Relaxed surfaces of AsCo2P2Rh4 (I4mm)

Miller indices refer to the conventional cell with roughly a = 3.9 Å, c = 16.5 Å. A slab's termination, or an adsorbate's site, needn't be the most stable one. Unless it was free, the lattice is the bulk crystal's, which may come from another functional.

A (001) slab (2 As, 4 Co, 4 P and 8 Rh atoms), relaxed in RPBE with the first 8 atoms held:
18
Lattice="5.5333 0 0 0 5.5333 0 0 0 21.089" pbc="T T F"
As 0 0 5.954
As 2.767 2.767 5.954
Co 1.379 1.388 7.222
Co 4.146 1.379 7.222
Co 4.154 4.146 7.222
Co 1.388 4.154 7.222
P 2.767 0 8.443
P 0 2.767 8.443
Rh 1.356 1.411 9.877
Rh 4.122 1.356 9.877
Rh 4.178 4.122 9.877
Rh 1.411 4.178 9.877
P 0 0 11.308
P 2.767 2.767 11.308
Rh 1.731 1.036 12.56
Rh 4.497 1.731 12.56
Rh 1.036 3.803 12.56
Rh 3.803 4.497 12.56

A (001) slab (2 As, 4 Co, 4 P and 8 Rh atoms), relaxed in RPBE with the first 10 atoms held:
18
Lattice="5.5333 0 0 0 5.5333 0 0 0 21.089" pbc="T T F"
Rh 1.73 1.037 6.025
Rh 4.496 1.73 6.025
Rh 1.037 3.804 6.025
Rh 3.804 4.496 6.025
P 0 0 7.281
P 2.767 2.767 7.281
Rh 1.383 1.383 8.715
Rh 4.15 1.383 8.715
Rh 1.383 4.15 8.715
Rh 4.15 4.15 8.715
P 2.767 0 10.145
P 0 2.767 10.145
Co 1.379 1.388 11.367
Co 4.146 1.379 11.367
Co 4.154 4.146 11.367
Co 1.388 4.154 11.367
As 0 0 12.635
As 2.767 2.767 12.635

A (001) slab with N added as an adsorbate (2 As, 4 Co, 1 N, 4 P and 8 Rh atoms), relaxed in RPBE with the first 8 atoms held:
19
Lattice="5.5333 0 0 0 5.5333 0 0 0 21.089" pbc="T T F"
As 0 0 5.954
As 2.767 2.767 5.954
Co 1.379 1.388 7.222
Co 4.146 1.379 7.222
Co 4.154 4.146 7.222
Co 1.388 4.154 7.222
P 2.767 0 8.443
P 0 2.767 8.443
Rh 1.382 1.384 9.864
Rh 4.151 1.384 9.864
Rh 1.382 4.149 9.864
Rh 4.151 4.149 9.864
P 0 0 11.283
P 2.767 2.767 11.283
Rh 1.357 1.41 12.62
Rh 4.176 1.409 12.621
Rh 1.358 4.124 12.621
Rh 4.176 4.124 12.62
N 0 2.767 13.288

A (001) slab with N added as an adsorbate (2 As, 4 Co, 1 N, 4 P and 8 Rh atoms), relaxed in RPBE with the first 8 atoms held:
19
Lattice="5.5333 0 0 0 5.5333 0 0 0 21.089" pbc="T T F"
As 0 0 5.954
As 2.767 2.767 5.954
Co 1.379 1.388 7.222
Co 4.146 1.379 7.222
Co 4.154 4.146 7.222
Co 1.388 4.154 7.222
P 2.767 0 8.443
P 0 2.767 8.443
Rh 1.367 1.399 9.836
Rh 4.134 1.371 9.901
Rh 4.164 4.136 9.887
Rh 1.395 4.166 9.901
P 0.032 0.013 11.287
P 2.754 2.734 11.287
Rh 1.737 1.029 12.517
Rh 4.446 1.601 12.645
Rh 1.165 3.854 12.645
Rh 3.988 4.312 12.668
N 5.212 3.088 13.542

A (001) slab (2 As, 4 Co, 4 P and 8 Rh atoms), relaxed in RPBE with the first 8 atoms held:
18
Lattice="5.5333 0 0 0 5.5333 0 0 0 21.089" pbc="T T F"
As 0 0 5.954
As 2.767 2.767 5.954
Co 1.379 1.388 7.222
Co 4.146 1.379 7.222
Co 4.154 4.146 7.222
Co 1.388 4.154 7.222
P 2.767 0 8.443
P 0 2.767 8.443
Rh 1.384 1.383 9.863
Rh 4.151 1.384 9.863
Rh 1.383 4.149 9.863
Rh 4.15 4.15 9.863
P 0 0 11.283
P 2.767 2.767 11.283
Rh 1.382 1.385 12.587
Rh 4.149 1.383 12.587
Rh 4.151 4.149 12.587
Rh 1.384 4.151 12.587

A (001) slab with O added as an adsorbate (2 As, 4 Co, 1 O, 4 P and 8 Rh atoms), relaxed in RPBE with the first 8 atoms held:
19
Lattice="5.5333 0 0 0 5.5333 0 0 0 21.089" pbc="T T F"
As 0 0 5.954
As 2.767 2.767 5.954
Co 1.379 1.388 7.222
Co 4.146 1.379 7.222
Co 4.154 4.146 7.222
Co 1.388 4.154 7.222
P 2.767 0 8.443
P 0 2.767 8.443
Rh 1.359 1.408 9.834
Rh 4.119 1.352 9.895
Rh 4.174 4.126 9.894
Rh 1.414 4.181 9.895
P 0.031 0.01 11.285
P 2.757 2.736 11.285
Rh 1.795 0.972 12.487
Rh 4.497 1.615 12.625
Rh 1.151 3.804 12.625
Rh 3.942 4.358 12.65
O 5.148 3.152 13.738

A (001) slab with O added as an adsorbate (2 As, 4 Co, 1 O, 4 P and 8 Rh atoms), relaxed in RPBE with the first 8 atoms held:
19
Lattice="5.5333 0 0 0 5.5333 0 0 0 21.089" pbc="T T F"
As 0 0 5.954
As 2.767 2.767 5.954
Co 1.379 1.388 7.222
Co 4.146 1.379 7.222
Co 4.154 4.146 7.222
Co 1.388 4.154 7.222
P 2.767 0 8.443
P 0 2.767 8.443
Rh 4.111 1.344 9.912
Rh 1.349 1.418 9.852
Rh 4.184 4.116 9.852
Rh 1.422 4.189 9.912
P 0 0 11.298
P 2.767 2.767 11.298
Rh 1.668 1.099 12.558
Rh 4.438 1.671 12.644
Rh 1.095 3.862 12.644
Rh 3.865 4.435 12.558
O 0 2.767 13.81
